Crystal record: Ga4GeSb2Te (Cm)

This crystal was modelled from Ga4GeSb2Te (I-42m; itself a constructed crystal) by rearranging the Ge and Te atoms into a pattern of space group Cm.

Method
VASP relaxed the cell in r2SCAN, with PBE PAW potentials (Ga_d, Ge_d, Sb, Te), a 500 eV cutoff, Gaussian smearing of 0.02 eV. That geometry also served for the hybrid HSE06 (VASP).

Computing times, on virtual CPUs of a shared Intel Xeon server
Method | k-points | One run
r2SCAN (VASP) | 3×3×3 | not given
r2SCAN (GPAW) | 3×3×3 | 97 min on 8 CPUs
HLE17 (VASP) | 3×3×3 | not given
HSE06 (VASP) | 2×2×2 | not given
One run is the wall time to compute the 24-atom cell from scratch, at fixed geometry with those k-points, plus any analysis of its bands, orbitals and charges, which differs between methods.

Spin-orbit coupling is left out of the properties listed below, though the crystal holds Sb and Te.

Structure
data_Ga4GeSb2Te
_symmetry_space_group_name_H-M 'Cm'
_symmetry_Int_Tables_number 8
_cell_length_a 12.114
_cell_length_b 8.574
_cell_length_c 14.234
_cell_angle_alpha 90
_cell_angle_beta 115.13
_cell_angle_gamma 90
loop_
_atom_site_label
_atom_site_fract_x
_atom_site_fract_y
_atom_site_fract_z
Ga1 0.3956 0.2516 0.0042
Ga2 0.0409 0.2235 0.3256
Ga3 0.1968 0.2479 0.6691
Ga4 0.7015 0 0.1458
Ga5 0.3566 0 0.4808
Ga6 0.0547 0 0.8605
Ga7 0.1955 0 0.1628
Ga8 0.8772 0 0.4958
Ga9 0.5515 0 0.8572
Ge1 0.9992 0 0.0065
Te1 0.6623 0 0.3287
Te2 0.3367 0 0.6678
Sb1 0.3309 0.2446 0.1624
Sb2 0.4973 0.2449 0.4944
Sb3 0.1725 0.2504 0.8426
Ge2 0.4947 0 0.003
Ge3 0.166 0 0.325
Te3 0.836 0 0.6697

Properties
Band gap (eV): r2SCAN gives 0.00, HSE06 gives 0.29
Formation energy (eV/atom): r2SCAN gives −0.197
Volume per atom (Å³): r2SCAN gives 27.89

It has no band gap in r2SCAN. The hybrid MN15 in the program VASP has no result, as it ends with partly filled bands, in which exact exchange at long range can trap a run.

Stability
At 0 K, the machine-learned potential SevenNet-0+D3(BJ) finds no imaginary vibration at the zone centre. In r2SCAN another ordering, of space group Fmm2, lies 31 meV/atom lower.